Relaxed structures from a DFT study of a Ga dangling bond (backed by two As and one O) near the interface of Al2O3 on Ga-terminated GaAs(001)

They can include metastable forms and reference structures, such as a clean host or a free molecule. Learned potentials proposed many of the starting structures, and made any amorphous part.

A reaction's end (Al56As48Ga56H2O95, charge +1, net moment 1 μB), relaxed in r2SCAN:
257
Lattice="11.3358 0 0 0 11.3358 0 -0.0466 0.1965 31.2178" pbc="T T T"
Ga 8.663 8.701 0.175
Ga 2.57 8.82 0.247
Ga 8.163 2.744 0.27
O 1.744 4.097 0.265
Ga 5.792 5.5 0.338
Ga 0.129 11.255 0.325
Ga 5.27 0.472 0.503
Ga 2.868 2.907 0.996
As 9.819 4.288 1.39
As 1.263 7.147 1.481
As 7.068 7.262 1.49
As 4.107 10.053 1.711
As 9.899 10.056 1.75
As 1.344 1.33 1.919
As 6.972 1.455 1.883
As 4.376 4.438 1.97
Ga 8.466 5.737 2.919
Ga 11.229 2.963 2.992
Ga 2.7 5.84 3.041
Ga 5.618 8.603 3.003
Ga 11.305 8.53 3.056
Ga 8.458 0.04 3.203
Ga 5.713 2.962 3.338
Ga 2.793 11.345 3.3
As 9.861 7.118 4.448
As 9.861 1.557 4.507
As 1.339 4.342 4.452
As 4.178 7.22 4.46
As 7.011 9.951 4.534
As 4.216 1.501 4.617
As 7.149 4.428 4.573
As 1.337 9.916 4.587
Ga 11.276 0.094 5.906
Ga 2.753 2.943 5.935
Ga 11.283 5.742 5.902
Ga 5.606 5.8 5.889
Ga 8.459 8.53 5.907
Ga 5.642 0.071 5.982
Ga 8.494 2.947 5.97
Ga 2.806 8.567 5.969
As 1.357 1.492 7.349
As 4.21 4.363 7.319
As 1.378 7.144 7.347
As 9.873 9.991 7.312
As 7.066 1.518 7.361
As 9.901 4.341 7.378
As 7.025 7.163 7.358
As 4.213 9.991 7.377
Ga 8.488 0.079 8.742
Ga 5.622 2.94 8.742
Ga 11.312 8.597 8.739
Ga 2.788 0.073 8.762
Ga 11.289 2.903 8.777
Ga 8.445 5.736 8.763
Ga 2.804 5.751 8.76
Ga 5.637 8.592 8.786
As 4.229 1.488 10.144
As 9.887 7.17 10.135
As 9.881 1.474 10.206
As 1.396 4.312 10.153
As 7.034 4.329 10.21
As 4.201 7.185 10.198
As 1.381 9.999 10.212
As 7.088 10.011 10.166
Ga 2.788 2.867 11.538
Ga 11.307 5.746 11.519
Ga 5.681 0.102 11.553
Ga 11.317 0.089 11.641
Ga 8.432 2.866 11.613
Ga 5.624 5.786 11.606
Ga 8.512 8.591 11.562
Ga 2.8 8.588 11.652
As 4.152 4.312 12.92
As 9.914 4.312 12.926
As 1.319 7.136 13.017
As 7.065 7.256 12.992
As 9.913 9.968 13.047
As 4.282 10.065 12.995
As 1.414 1.513 13.056
As 7.019 1.465 13.091
Ga 8.497 5.749 14.26
Ga 2.943 0.158 14.44
Ga -0.021 2.981 14.419
Ga 5.514 2.951 14.393
Ga 2.691 5.633 14.361
Ga 11.309 8.557 14.503
Ga 5.696 8.719 14.469
Ga 8.475 11.325 14.469
H 5.207 6.103 14.816
As 7.055 4.369 15.629
As 4.298 7.017 15.621
As 9.968 1.439 15.777
As 9.829 7.05 15.847
As 1.672 9.887 15.777
As 4.146 1.657 15.986
As 1.359 4.319 15.977
As 7.124 9.992 16.079
Ga 8.328 2.819 16.877
Ga 0.309 0.147 16.97
Ga 5.835 0.416 17.221
Ga 5.694 5.701 17.234
Ga 0.154 5.992 17.335
Ga 8.193 8.056 17.348
Ga 2.415 2.717 17.604
O 7.054 1.756 17.867
Ga 2.488 8.78 17.893
O 6.648 7.214 17.957
O 0.869 7.717 17.955
O 1.319 1.23 18.198
O 8.742 3.684 18.434
O 11.199 10.402 18.438
O 4.222 8.434 18.535
O 4.781 11.292 18.689
Al 11.028 8.709 18.849
O 11.26 5.102 18.935
O 9.377 8.007 18.889
O 2.886 3.899 18.975
O 2.339 10.047 19.328
Al 7.555 2.443 19.478
Al 5.773 7.641 19.532
Al 1.09 11.329 19.606
Al 10.032 3.891 19.683
Al 4.122 9.794 19.762
O 6.366 3.793 20.017
Al 5.205 0.837 20.124
Al 4.356 4.046 20.118
Al 1.366 4.78 20.148
O 4.853 6.019 20.12
O 6.915 0.798 20.313
O 9.124 2.341 20.331
O 1.862 6.634 20.301
O 6.088 9.367 20.275
O 0.353 3.182 20.351
O 7.268 6.916 20.426
Al 8.818 7.684 20.609
O 11.291 8.621 20.612
O 4.337 2.254 20.74
O 9.024 4.941 20.844
Al 7.212 5.193 20.799
O 10.868 11.297 20.773
O 1.838 0.902 21.039
Al 3.455 6.689 21.033
O 3.965 8.413 21.088
O 8.703 9.369 21.121
Al 7.31 10.518 21.169
O 4.297 11.028 21.187
O 3.037 4.665 21.286
Al 9.721 1.15 21.368
Al 0.543 7.093 21.427
Al 10.363 9.822 21.612
Al 0.889 2.238 21.697
O 0.28 5.308 21.653
Al 3.378 1.177 21.847
O 9.85 7.142 22.06
O 8.551 0.246 22.219
Al 4.991 9.28 22.298
Al 9.963 5.271 22.401
O 6.712 5.19 22.506
O 10.754 1.864 22.63
O 2.15 2.756 22.85
O 6.449 10.322 22.805
O 3.526 6.581 22.902
O 1.021 7.686 23.035
O 6.024 7.874 23.035
Al 2.943 4.49 23.055
O 6.645 2.108 23.258
O 8.995 3.858 23.299
Al 5.364 6.188 23.34
O 10.731 9.702 23.335
O 3.968 0.836 23.476
Al 7.205 3.791 23.508
O 4.595 4.392 23.629
O 3.673 9.403 23.585
Al 7.643 0.347 23.752
Al 10.615 7.622 23.847
Al 2.606 7.915 23.828
Al 9.821 2.471 24.014
O 10.612 5.825 24.031
Al 7.138 8.843 24.096
O 1.47 0.692 24.297
Al 5.319 1.611 24.288
Al 0.357 10.673 24.489
Al 3.049 10.897 24.481
Al 1.518 2.58 24.642
O 1.994 4.462 24.58
O 8.229 10.187 24.555
O 8.752 7.81 24.683
O 8.741 1.395 24.834
O 11.136 3.093 24.974
O 1.738 9.684 25.032
O 5.277 6.293 25.088
O 6.406 0.489 25.206
O 6.799 4.219 25.153
Al 4.989 4.456 25.421
Al 10.86 4.815 25.414
O 4.662 2.648 25.521
O 2.301 7.184 25.494
Al 9.454 9.391 25.522
O 10.992 8.172 25.586
O 6.094 8.957 25.618
O 10.583 10.783 25.837
O 3.97 11.393 25.95
Al 2.226 5.464 26.053
O 9.373 5.138 26.333
Al 1.304 8.464 26.262
Al 7.782 1.15 26.425
O 2.016 2.312 26.392
Al 5.837 7.339 26.353
Al 5.638 10.523 26.386
Al 8.946 7.096 26.519
Al 3.692 1.732 26.62
Al 7.59 4.571 26.716
O 3.74 4.86 26.657
O 0.604 5.243 26.76
O 7.321 6.505 26.82
O 7.914 2.784 27.034
O 8.846 8.907 27.106
O 4.598 7.233 27.593
Al 10.531 11.096 27.568
O 6.679 11.489 27.61
O 9.068 0.693 27.806
Al 0.853 2.303 27.797
O 6.034 4.525 27.796
O 2.077 9.015 27.772
O 4.818 9.836 27.858
O 0.695 0.556 28.031
O 10.663 3.164 28
O 9.931 6.918 28.008
Al 10.388 5.176 28.116
O 4.343 1.674 28.231
Al 4.492 5.538 28.273
Al 9.002 2.654 28.432
Al 3.735 8.533 28.405
O 10.998 9.696 28.507
O 8.611 4.514 28.745
Al 9.642 8.55 28.778
Al 4.81 11.306 28.793
Al 1.413 10.352 28.933
O 1.856 2.843 29.138
O 2.999 5.406 29.103
Al 7.682 11.455 29.226
Al 6.935 4.85 29.294
O 3.009 11.293 29.309
Al 3.131 1.721 29.553
O 0.084 5.341 29.599
O 5.662 6.019 29.739
O 8.42 9.843 29.719
Al 1.703 4.584 29.808
O 8.274 1.849 29.881
O 3.519 8.485 30.085
O 6.003 11.446 30.091
H 10.772 0.957 30.406
O 9.781 7.729 30.48
O 1.162 10.133 30.713
O 6.901 4.222 30.931
O 3.947 1.975 31.067
Ga 10.851 6.264 31.153

A reaction's end (Al56As48Ga56H2O95, charge +1, net moment 1 μB), relaxed in r2SCAN:
257
Lattice="11.3358 0 0 0 11.3358 0 -0.0466 0.1965 31.2178" pbc="T T T"
Ga 8.664 8.699 0.162
Ga 2.574 8.821 0.234
Ga 8.161 2.743 0.261
O 1.721 4.084 0.269
Ga 5.791 5.507 0.322
Ga 0.131 11.254 0.313
Ga 5.268 0.471 0.494
Ga 2.862 2.903 0.989
As 9.815 4.291 1.383
As 1.259 7.152 1.474
As 7.063 7.267 1.488
As 4.101 10.055 1.708
As 9.895 10.059 1.742
As 1.337 1.33 1.919
As 6.965 1.461 1.88
As 4.369 4.445 1.956
Ga 8.46 5.741 2.911
Ga 11.221 2.968 2.985
Ga 2.692 5.845 3.033
Ga 11.297 8.534 3.048
Ga 5.61 8.605 3.001
Ga 8.45 0.044 3.195
Ga 5.702 2.969 3.328
Ga 2.786 11.345 3.298
As 1.329 4.349 4.448
As 9.851 7.124 4.443
As 9.849 1.563 4.506
As 4.163 7.227 4.462
As 7 9.958 4.531
As 4.204 1.509 4.612
As 7.137 4.434 4.567
As 1.324 9.921 4.584
Ga 11.26 0.1 5.911
Ga 2.738 2.949 5.936
Ga 11.27 5.75 5.903
Ga 5.594 5.804 5.893
Ga 8.447 8.535 5.908
Ga 5.627 0.077 5.982
Ga 8.477 2.953 5.973
Ga 2.787 8.575 5.977
As 1.341 1.501 7.35
As 4.194 4.367 7.318
As 9.854 9.997 7.315
As 7.046 1.524 7.361
As 9.885 4.351 7.377
As 1.352 7.155 7.353
As 7.01 7.171 7.358
As 4.193 10.006 7.381
Ga 2.767 0.089 8.785
Ga 8.463 0.084 8.753
Ga 5.599 2.941 8.76
Ga 11.271 2.911 8.786
Ga 8.431 5.748 8.779
Ga 2.789 5.764 8.766
Ga 5.614 8.597 8.793
Ga 11.279 8.603 8.766
As 1.372 4.335 10.146
As 4.199 1.508 10.174
As 9.859 1.482 10.202
As 7.018 4.333 10.207
As 4.181 7.194 10.201
As 9.844 7.188 10.168
As 1.36 10.005 10.218
As 7.051 10.023 10.168
Ga 11.298 5.77 11.543
Ga 5.64 0.093 11.59
Ga 2.756 2.917 11.573
Ga 8.409 2.866 11.632
Ga 5.61 5.791 11.62
Ga 8.44 8.607 11.61
Ga 11.288 0.095 11.656
Ga 2.777 8.594 11.681
As 4.15 4.347 12.947
As 9.901 4.317 12.914
As 1.38 1.536 13.045
As 1.328 7.128 13.04
As 6.99 7.255 13.035
As 4.261 10.039 13.032
As 9.876 9.978 13.048
As 6.996 1.46 13.096
Ga 8.493 5.762 14.246
Ga 2.89 0.164 14.442
Ga 5.488 2.948 14.409
Ga 11.282 2.99 14.444
Ga 2.779 5.707 14.453
Ga 11.306 8.587 14.503
Ga 8.433 11.315 14.506
Ga 5.552 8.615 14.598
As 6.991 4.448 15.566
As 9.876 1.495 15.793
As 9.836 7.046 15.821
As 1.584 9.965 15.77
As 4.007 7.202 15.883
As 4.12 1.649 15.987
As 1.362 4.319 15.956
As 7.086 9.955 16.089
Ga 8.225 2.903 16.89
Ga 0.225 0.194 16.979
Ga 5.619 5.822 17.046
Ga 5.817 0.405 17.233
Ga 0.165 5.985 17.331
Ga 8.206 8.014 17.355
Ga 2.378 2.724 17.617
Ga 2.633 8.605 17.724
O 6.999 1.787 17.875
O 6.661 7.156 17.949
O 0.898 7.691 17.903
H 5.019 4.752 18.019
O 1.291 1.236 18.187
O 8.707 3.711 18.447
O 11.17 10.408 18.423
O 4.311 8.399 18.635
O 4.784 11.248 18.691
Al 11.094 8.704 18.82
O 11.255 5.092 18.924
O 9.422 8.002 18.863
O 2.83 3.891 18.998
O 2.325 9.985 19.218
Al 7.539 2.434 19.5
Al 5.813 7.618 19.545
Al 1.115 11.293 19.567
Al 10.028 3.879 19.677
Al 4.04 9.757 19.794
Al 5.202 0.802 20.119
O 6.385 3.782 20.072
Al 4.382 4.053 20.093
Al 1.381 4.76 20.135
O 4.907 6.055 20.21
O 6.916 0.766 20.311
O 9.134 2.309 20.297
O 0.342 3.173 20.342
O 1.876 6.611 20.282
O 7.333 6.909 20.401
O 6.071 9.317 20.412
Al 8.874 7.686 20.59
O -0.023 8.605 20.592
O 4.346 2.243 20.705
Al 7.235 5.196 20.809
O 10.893 11.284 20.768
O 9.046 4.915 20.859
O 1.855 0.887 21.002
Al 3.46 6.7 21.044
O 8.731 9.367 21.112
O 3.845 8.448 21.158
Al 7.327 10.505 21.198
O 4.278 11.023 21.187
O 3.068 4.66 21.274
Al 9.737 1.132 21.352
Al 0.569 7.079 21.417
Al 10.396 9.809 21.598
Al 0.897 2.215 21.669
O 0.31 5.294 21.656
Al 3.381 1.194 21.838
O 9.886 7.135 22.051
O 8.565 0.245 22.221
Al 5.014 9.278 22.264
Al 9.991 5.259 22.399
O 6.756 5.206 22.523
O 10.767 1.85 22.618
O 2.17 2.737 22.817
O 6.466 10.331 22.835
O 3.54 6.557 22.914
Al 2.973 4.485 23.034
O 1.047 7.684 23.025
O 6.036 7.872 23.03
O 6.671 2.107 23.259
O 9.02 3.852 23.312
Al 5.387 6.186 23.326
O 10.749 9.694 23.328
O 3.985 0.845 23.47
Al 7.228 3.793 23.507
O 4.625 4.374 23.614
O 3.719 9.403 23.61
Al 7.658 0.346 23.755
Al 10.645 7.618 23.837
Al 2.642 7.917 23.807
Al 9.841 2.456 24.006
O 10.634 5.822 24.031
Al 7.141 8.852 24.089
O 1.488 0.689 24.286
Al 5.336 1.616 24.28
Al 0.376 10.67 24.48
Al 3.075 10.893 24.472
Al 1.539 2.57 24.621
O 2.026 4.44 24.563
O 8.244 10.187 24.563
O 8.77 7.806 24.683
O 8.759 1.393 24.841
O 11.158 3.083 24.964
O 1.756 9.687 25.027
O 5.292 6.284 25.08
O 6.421 0.494 25.214
O 6.811 4.209 25.155
Al 4.999 4.453 25.406
Al 10.868 4.802 25.406
O 4.677 2.647 25.519
O 2.321 7.18 25.48
Al 9.474 9.385 25.512
O 11.012 8.169 25.58
O 6.11 8.953 25.621
O 10.601 10.78 25.832
Al 2.243 5.458 26.024
O 3.984 11.391 25.951
Al 1.328 8.46 26.244
O 9.388 5.127 26.336
Al 5.848 7.332 26.344
Al 7.79 1.153 26.423
O 2.029 2.305 26.383
Al 5.647 10.519 26.376
Al 8.959 7.093 26.506
Al 3.705 1.73 26.612
Al 7.599 4.568 26.709
O 3.752 4.86 26.654
O 0.624 5.231 26.746
O 7.335 6.5 26.818
O 7.926 2.784 27.045
O 8.866 8.907 27.102
O 4.608 7.226 27.589
Al 10.539 11.09 27.56
O 6.676 11.494 27.619
O 9.073 0.684 27.811
Al 0.866 2.299 27.782
O 6.055 4.523 27.806
O 2.088 9.011 27.766
O 4.833 9.831 27.857
O 0.703 0.553 28.027
O 10.678 3.16 27.996
O 9.945 6.913 28.001
Al 10.405 5.171 28.104
O 4.354 1.68 28.227
Al 4.514 5.531 28.267
Al 9.017 2.655 28.435
Al 3.748 8.532 28.399
O 11.008 9.697 28.512
O 8.639 4.512 28.765
Al 9.656 8.545 28.765
Al 4.838 11.313 28.773
Al 1.426 10.352 28.918
O 1.859 2.832 29.136
O 3.057 5.359 29.15
Al 7.695 11.455 29.22
Al 6.961 4.864 29.293
O 3.028 11.287 29.3
Al 3.14 1.715 29.542
O 0.109 5.347 29.587
O 5.702 6.049 29.732
O 8.425 9.841 29.718
Al 1.718 4.569 29.808
O 8.287 1.847 29.885
O 3.521 8.469 30.081
O 6.012 11.449 30.093
H 10.772 0.964 30.404
O 9.784 7.724 30.475
O 1.173 10.14 30.707
O 6.9 4.225 30.93
O 3.941 1.97 31.068
Ga 10.858 6.26 31.135

A reaction's end (Al56As48Ga56H2O95, charge +1, net moment 1 μB), relaxed in r2SCAN:
257
Lattice="11.3358 0 0 0 11.3358 0 -0.0466 0.1965 31.2178" pbc="T T T"
Ga 8.665 8.7 0.174
Ga 2.572 8.817 0.245
Ga 8.165 2.742 0.268
O 1.743 4.093 0.267
Ga 5.794 5.497 0.337
Ga 0.131 11.251 0.324
Ga 5.271 0.468 0.502
Ga 2.87 2.903 0.996
As 9.823 4.284 1.388
As 1.267 7.142 1.479
As 7.072 7.257 1.489
As 4.111 10.047 1.71
As 9.904 10.051 1.749
As 1.347 1.325 1.918
As 6.976 1.45 1.881
As 4.38 4.432 1.969
Ga 8.471 5.731 2.917
Ga 11.233 2.957 2.99
Ga 2.704 5.834 3.039
Ga 5.621 8.596 3.002
Ga 11.309 8.524 3.054
Ga 8.462 0.035 3.201
Ga 5.717 2.955 3.336
Ga 2.797 11.338 3.299
As 1.346 4.334 4.449
As 9.867 7.11 4.446
As 9.866 1.549 4.506
As 4.183 7.211 4.459
As 7.017 9.942 4.531
As 4.222 1.493 4.615
As 7.155 4.42 4.571
As 1.341 9.908 4.585
Ga 11.28 0.086 5.905
Ga 2.758 2.933 5.933
Ga 11.29 5.734 5.898
Ga 5.613 5.79 5.888
Ga 8.465 8.521 5.904
Ga 5.648 0.06 5.978
Ga 8.499 2.938 5.968
Ga 2.81 8.557 5.966
As 1.364 1.481 7.348
As 4.217 4.35 7.316
As 1.382 7.135 7.347
As 9.879 9.98 7.312
As 7.073 1.504 7.357
As 9.912 4.33 7.373
As 7.034 7.152 7.356
As 4.22 9.978 7.373
Ga 8.493 0.067 8.741
Ga 5.627 2.923 8.738
Ga 11.316 8.586 8.741
Ga 2.793 0.056 8.758
Ga 11.296 2.892 8.774
Ga 2.812 5.74 8.755
Ga 8.46 5.726 8.758
Ga 5.644 8.579 8.782
As 4.234 1.468 10.14
As 1.401 4.306 10.148
As 9.891 7.161 10.143
As 9.891 1.46 10.203
As 7.051 4.31 10.194
As 4.209 7.172 10.194
As 1.389 9.985 10.213
As 7.09 9.999 10.165
Ga 2.785 2.848 11.523
Ga -0.013 5.744 11.524
Ga -0.012 0.075 11.641
Ga 5.679 0.08 11.557
Ga 8.443 2.85 11.609
Ga 5.644 5.766 11.581
Ga 8.511 8.585 11.567
Ga 2.807 8.57 11.652
As 4.197 4.268 12.882
As 9.929 4.297 12.917
As 1.352 7.111 13.033
As 7.071 7.221 12.987
As 9.925 9.95 13.05
As 4.286 10.037 13.006
As 7.033 1.439 13.084
As 1.421 1.502 13.053
Ga 2.757 5.568 14.316
Ga 8.521 5.734 14.25
Ga 2.945 0.147 14.44
Ga 5.527 2.918 14.382
Ga -0.012 2.976 14.421
Ga -0.006 8.548 14.51
Ga 5.707 8.668 14.461
Ga 8.482 11.308 14.472
As 7.031 4.389 15.593
As 4.329 6.934 15.552
As 9.938 1.464 15.779
As 9.832 7.044 15.844
As 1.635 9.934 15.794
As 4.146 1.651 15.983
As 1.381 4.327 15.964
As 7.114 9.975 16.075
H 3.307 7.704 16.343
Ga 8.295 2.849 16.871
Ga 0.273 0.184 16.981
Ga 5.83 0.412 17.223
Ga 5.694 5.703 17.184
Ga 0.165 6.001 17.329
Ga 8.188 8.049 17.343
Ga 2.412 2.726 17.604
O 7.042 1.764 17.862
O 6.634 7.212 17.941
Ga 2.477 8.803 17.905
O 0.86 7.731 17.956
O 1.308 1.247 18.203
O 8.728 3.697 18.43
O 11.189 10.417 18.442
O 4.219 8.444 18.558
O 4.779 11.295 18.693
Al 11.017 8.722 18.847
O 11.262 5.101 18.922
O 9.369 8.014 18.883
O 2.886 3.907 18.973
O 2.333 10.061 19.338
Al 7.548 2.448 19.475
Al 5.767 7.639 19.52
Al 1.084 11.342 19.61
Al 10.027 3.897 19.676
Al 4.115 9.798 19.782
O 6.361 3.799 20.018
Al 5.198 0.846 20.126
Al 4.354 4.056 20.118
Al 1.364 4.787 20.147
O 4.849 6.033 20.131
O 6.91 0.802 20.311
O 9.122 2.343 20.319
O 1.858 6.642 20.297
O 6.072 9.363 20.296
O 0.347 3.191 20.351
O 7.268 6.919 20.412
Al 8.814 7.691 20.606
O 11.28 8.628 20.61
O 4.332 2.265 20.742
O 9.022 4.944 20.84
Al 7.21 5.199 20.794
O 10.865 11.304 20.777
O 1.834 0.914 21.04
Al 3.448 6.702 21.037
O 3.933 8.431 21.112
O 8.696 9.377 21.118
Al 7.302 10.523 21.173
O 4.293 11.042 21.193
O 3.03 4.671 21.285
Al 9.716 1.158 21.367
Al 0.54 7.102 21.423
O 0.274 5.318 21.647
Al 10.355 9.83 21.613
Al 0.885 2.248 21.697
Al 3.372 1.191 21.852
O 9.841 7.149 22.06
O 8.548 0.252 22.218
Al 4.99 9.282 22.302
Al 9.959 5.277 22.398
O 6.712 5.197 22.503
O 10.749 1.873 22.628
O 2.149 2.763 22.849
O 6.447 10.328 22.81
O 3.523 6.582 22.907
O 1.019 7.693 23.033
O 6.023 7.877 23.035
Al 2.943 4.499 23.055
O 6.644 2.113 23.257
O 8.993 3.864 23.298
Al 5.364 6.191 23.339
O 10.726 9.707 23.335
O 3.964 0.846 23.48
Al 7.203 3.797 23.505
O 4.595 4.394 23.627
O 3.678 9.408 23.598
Al 7.641 0.351 23.752
Al 10.612 7.626 23.845
Al 2.606 7.922 23.826
Al 9.819 2.478 24.014
O 10.612 5.83 24.028
Al 7.137 8.846 24.097
O 1.467 0.698 24.298
Al 5.318 1.617 24.289
Al 0.354 10.678 24.488
Al 3.047 10.902 24.484
Al 1.517 2.584 24.641
O 1.993 4.467 24.58
O 8.228 10.192 24.556
O 8.75 7.814 24.683
O 8.741 1.4 24.833
O 11.136 3.098 24.972
O 1.734 9.689 25.032
O 5.278 6.296 25.087
O 6.405 0.493 25.206
O 6.799 4.223 25.151
Al 4.989 4.46 25.421
Al 10.861 4.821 25.412
O 4.664 2.652 25.524
O 2.299 7.189 25.493
Al 9.453 9.394 25.522
O 10.989 8.174 25.585
O 6.095 8.96 25.619
O 10.581 10.786 25.838
O 3.968 11.397 25.953
Al 2.227 5.469 26.051
O 9.374 5.14 26.331
Al 1.302 8.468 26.26
Al 7.781 1.153 26.424
O 2.016 2.316 26.392
Al 5.838 7.341 26.353
Al 5.637 10.526 26.384
Al 8.947 7.098 26.518
Al 3.692 1.736 26.621
Al 7.591 4.574 26.714
O 3.74 4.865 26.657
O 0.604 5.247 26.759
O 7.322 6.507 26.82
O 7.915 2.787 27.034
O 8.846 8.909 27.106
O 4.599 7.234 27.593
Al 10.531 11.098 27.568
O 6.679 11.491 27.61
O 9.068 0.694 27.806
Al 0.853 2.304 27.797
O 6.036 4.526 27.795
O 2.077 9.017 27.77
O 4.819 9.837 27.857
O 0.696 0.557 28.031
O 10.665 3.166 27.999
O 9.932 6.92 28.008
Al 10.391 5.177 28.114
O 4.343 1.677 28.233
Al 4.495 5.539 28.274
Al 9.003 2.655 28.431
Al 3.735 8.535 28.403
O 10.998 9.697 28.507
O 8.614 4.515 28.745
Al 9.643 8.551 28.778
Al 4.812 11.308 28.791
Al 1.414 10.352 28.931
O 1.856 2.841 29.139
O 3.005 5.4 29.109
Al 7.684 11.455 29.225
Al 6.937 4.85 29.292
O 3.011 11.293 29.308
Al 3.131 1.721 29.553
O 0.087 5.342 29.598
O 5.666 6.021 29.739
O 8.422 9.843 29.72
Al 1.705 4.581 29.81
O 8.276 1.849 29.88
O 3.52 8.483 30.082
O 6.005 11.446 30.089
H 10.773 0.955 30.407
O 9.783 7.728 30.48
O 1.164 10.13 30.712
O 6.903 4.22 30.93
O 3.949 1.971 31.068
Ga 10.853 6.264 31.152
